Relaxed surfaces of TiHfC2 (R-3m)

Miller indices refer to the conventional cell with roughly a = 3.2 Å, c = 15.5 Å. A slab's termination, or an adsorbate's site, needn't be the most stable one. Unless it was free, the lattice is the bulk crystal's, which may come from another functional.

A (10-14) slab with N added as an adsorbate (C16Hf8NTi8), relaxed in r2SCAN with the first 16 atoms held:
33
Lattice="-6.3637 0 0 -3.1819 -6.3434 0 0 0 21.81" pbc="T T F"
Hf -7.955 -4.772 6.32
Hf -4.773 -4.772 6.32
C -6.364 -3.117 6.254
C -3.182 -3.117 6.254
C -6.364 -0.062 6.306
C -3.182 -0.062 6.306
Ti -4.773 -1.57 6.424
Ti -1.591 -1.57 6.424
C -7.955 -4.809 8.547
C -4.773 -4.809 8.547
Hf -6.364 -3.181 8.543
Hf -3.182 -3.181 8.543
C -4.773 -1.533 8.506
C -1.591 -1.533 8.506
Ti -6.364 -6.332 8.552
Ti -3.182 -6.332 8.552
Ti -7.955 -4.774 10.744
Ti -4.773 -4.78 10.74
C -6.37 -6.279 10.762
C -3.175 -6.279 10.762
C -6.367 -3.214 10.811
C -3.178 -3.214 10.811
Hf -4.773 -1.556 10.757
Hf -1.591 -1.571 10.783
C -4.773 -4.633 12.926
Ti -6.284 -3.216 12.863
Ti -3.261 -3.216 12.863
Hf -9.51 -6.275 13.018
Hf -6.399 -6.275 13.018
C -4.773 -1.634 13.036
C -7.955 -4.678 13.068
C -1.591 -1.646 13.06
N -1.59 -1.033 14.186

A (10-14) slab with N added as an adsorbate (C16Hf8NTi8), relaxed in r2SCAN with the first 16 atoms held:
33
Lattice="-6.3637 0 0 -3.1819 -6.3434 0 0 0 21.81" pbc="T T F"
Hf -7.955 -4.772 6.32
Hf -4.773 -4.772 6.32
C -6.364 -3.117 6.254
C -3.182 -3.117 6.254
C -6.364 -0.062 6.306
C -3.182 -0.062 6.306
Ti -4.773 -1.57 6.424
Ti -1.591 -1.57 6.424
C -7.955 -4.809 8.547
C -4.773 -4.809 8.547
Hf -6.364 -3.181 8.543
Hf -3.182 -3.181 8.543
C -4.773 -1.533 8.506
C -1.591 -1.533 8.506
Ti -6.364 -6.332 8.552
Ti -3.182 -6.332 8.552
C -6.353 -6.287 10.765
C -3.193 -6.287 10.766
Ti -4.773 -4.772 10.751
Ti -7.955 -4.75 10.788
C -6.36 -3.21 10.813
C -3.185 -3.21 10.813
Hf -1.591 -1.557 10.772
Hf -4.773 -1.546 10.751
C -7.955 -4.684 12.899
Ti -6.289 -3.153 12.881
Ti -3.257 -3.153 12.881
C -4.773 -4.701 12.984
C -4.773 -1.703 12.999
Hf -3.153 -0.021 13.029
Hf -0.029 -0.021 13.029
C -1.591 -1.642 13.11
N -7.953 -5.153 14.106

A (10-14) slab with N added as an adsorbate (C16Hf8NTi8), relaxed in r2SCAN with the first 16 atoms held:
33
Lattice="-6.3637 0 0 -3.1819 -6.3434 0 0 0 21.81" pbc="T T F"
Hf -7.955 -4.772 6.32
Hf -4.773 -4.772 6.32
C -6.364 -3.117 6.254
C -3.182 -3.117 6.254
C -6.364 -0.062 6.306
C -3.182 -0.062 6.306
Ti -4.773 -1.57 6.424
Ti -1.591 -1.57 6.424
C -7.955 -4.809 8.547
C -4.773 -4.809 8.547
Hf -6.364 -3.181 8.543
Hf -3.182 -3.181 8.543
C -4.773 -1.533 8.506
C -1.591 -1.533 8.506
Ti -6.364 -6.332 8.552
Ti -3.182 -6.332 8.552
Ti -7.957 -4.759 10.739
Ti -4.78 -4.769 10.726
C -6.361 -6.279 10.774
C -3.182 -6.278 10.762
C -6.364 -3.22 10.807
C -3.183 -3.22 10.812
Hf -4.783 -1.566 10.764
Hf -1.584 -1.572 10.774
Ti -6.302 -3.217 12.911
Ti -3.26 -3.226 12.863
Hf -9.501 -6.27 13.004
Hf -6.393 -6.263 12.977
C -7.929 -4.715 13.021
C -4.761 -4.671 13.001
C -4.678 -1.642 13.027
C -1.597 -1.657 13.071
N -0.911 -1.636 14.149
